Relaxed surfaces of RhPd3Sb8 (P2/m)

Miller indices refer to the conventional cell with roughly a = 5.4 Å, b = 3.9 Å, c = 13.1 Å, beta = 89.9°. A slab's termination, or an adsorbate's site, needn't be the most stable one. Unless it was free, the lattice is the bulk crystal's, which may come from another functional.

A (110) slab (12 Pd, 4 Rh and 32 Sb atoms), relaxed in r2SCAN+rVV10:
48
Lattice="6.6782 0 0 -0.0014 13.083 0 0 0 25.2834" pbc="T T F"
Sb 3.775 5.59 7.446
Sb 3.726 12.175 7.445
Sb 0.438 4.165 7.457
Sb 0.453 10.779 7.507
Pd 1.43 6.49 8.248
Pd 4.759 9.85 8.215
Pd 4.761 3.281 8.268
Rh 1.449 13.022 8.377
Sb 5.702 0.832 8.549
Sb 5.678 7.384 8.499
Sb 2.338 8.96 8.518
Sb 2.346 2.364 8.555
Sb 5.68 10.749 10.444
Sb 5.712 4.163 10.478
Sb 2.376 5.633 10.477
Sb 2.342 12.217 10.561
Rh 6.601 0.013 10.978
Pd 6.603 6.56 11.037
Pd 3.279 3.241 11.074
Pd 3.252 9.808 11.061
Sb 0.852 2.344 11.672
Sb 4.195 7.438 11.714
Sb 0.83 8.944 11.683
Sb 4.248 0.864 11.797
Sb 0.072 12.219 13.487
Sb 3.49 4.139 13.6
Sb 0.124 5.645 13.569
Sb 3.468 10.739 13.611
Pd 1.068 3.275 14.223
Pd 4.395 6.523 14.247
Pd 1.04 9.842 14.209
Rh 4.397 13.07 14.305
Sb 1.978 0.866 14.722
Sb 5.318 2.334 14.839
Sb 1.944 7.45 14.807
Sb 5.286 8.92 14.805
Sb 1.974 10.719 16.728
Sb 5.296 12.251 16.734
Sb 1.982 4.123 16.765
Sb 5.32 5.699 16.784
Rh 2.87 0.061 16.907
Pd 2.89 6.593 17.036
Pd 6.237 9.802 17.016
Pd 6.239 3.233 17.069
Sb 0.594 0.908 17.838
Sb 3.866 2.304 17.776
Sb 0.545 7.494 17.838
Sb 3.882 8.918 17.826
